Relaxed point defects in GaZr3N2 (P63/mmc)

Each is one defect in a periodic cell, named by the atoms that it adds and removes. Nearby atoms may have rearranged, and its site needn't be the most stable one. Unless it was free, the lattice is the bulk crystal's, which may come from another functional.

One interstitial He atom (Ga14HeN28Zr42), relaxed in r2SCAN with the lattice free:
85
Lattice="6.4743 5.6069 0 1.6185 -8.4103 0 0 0 -19.5342" pbc="T T T"
N 4.856 -4.695 -18.263
N 3.238 -1.881 -18.272
N 4.866 0.927 -18.263
N 6.466 3.732 -18.263
N 1.619 -4.704 -18.249
N 6.493 -1.871 -18.249
N 1.603 0.933 -18.249
Zr 1.62 -6.553 -16.903
Zr 6.462 -3.755 -16.915
Zr 3.241 -3.744 -16.931
Zr 1.623 -0.952 -16.931
Zr 4.85 -0.947 -16.931
Zr 3.249 1.849 -16.915
Zr 6.477 1.871 -16.915
He 1.62 -6.553 -14.656
Ga 3.76 -5.309 -14.656
Ga 1.711 -2.9 -14.656
Ga 4.884 -2.694 -14.656
Ga 3.119 -0.049 -14.656
Ga 5.947 0.285 -14.656
Ga 4.856 2.791 -14.656
Ga 6.482 4.988 -14.656
Zr 1.62 -6.553 -12.408
Zr 6.462 -3.755 -12.397
Zr 3.241 -3.744 -12.381
Zr 1.623 -0.952 -12.381
Zr 4.85 -0.947 -12.381
Zr 3.249 1.849 -12.397
Zr 6.477 1.871 -12.397
N 1.619 -4.704 -11.062
N 6.493 -1.871 -11.062
N 1.603 0.933 -11.062
N 4.856 -4.695 -11.048
N 3.238 -1.881 -11.04
N 4.866 0.927 -11.048
N 6.466 3.732 -11.048
Zr 3.238 -5.62 -9.748
Zr 1.621 -2.818 -9.748
Zr 4.858 -2.813 -9.748
Zr 3.235 -0.011 -9.748
Zr 6.477 -0.011 -9.748
Zr 4.857 2.792 -9.732
Zr 6.474 5.596 -9.748
N 1.62 -6.553 -8.438
N 3.241 -3.75 -8.442
N 6.475 -3.745 -8.442
N 1.618 -0.948 -8.442
N 4.856 -0.944 -8.442
N 3.235 1.855 -8.442
N 6.479 1.856 -8.442
Zr 1.618 -4.68 -7.118
Zr 4.858 -4.684 -7.115
Zr 3.238 -1.881 -7.115
Zr 6.472 -1.884 -7.118
Zr 1.624 0.922 -7.118
Zr 4.856 0.924 -7.115
Zr 6.475 3.725 -7.115
Ga 3.242 -5.614 -4.889
Ga 1.617 -2.808 -4.889
Ga 4.852 -2.821 -4.889
Ga 3.246 -0.013 -4.889
Ga 6.469 -0.01 -4.889
Ga 4.857 2.792 -4.889
Ga 6.477 5.589 -4.889
Zr 1.618 -4.68 -2.659
Zr 4.858 -4.684 -2.662
Zr 3.238 -1.881 -2.662
Zr 6.472 -1.884 -2.659
Zr 1.624 0.922 -2.659
Zr 4.856 0.924 -2.662
Zr 6.475 3.725 -2.662
N 1.62 -6.553 -1.34
N 3.241 -3.75 -1.335
N 6.475 -3.745 -1.336
N 1.618 -0.948 -1.335
N 4.856 -0.944 -1.335
N 3.235 1.855 -1.336
N 6.479 1.856 -1.336
Zr 3.238 -5.62 -0.03
Zr 1.621 -2.818 -0.029
Zr 4.858 -2.813 -0.029
Zr 3.235 -0.011 -0.029
Zr 6.476 -0.011 -0.03
Zr 4.857 2.792 -0.045
Zr 6.474 5.596 -0.03
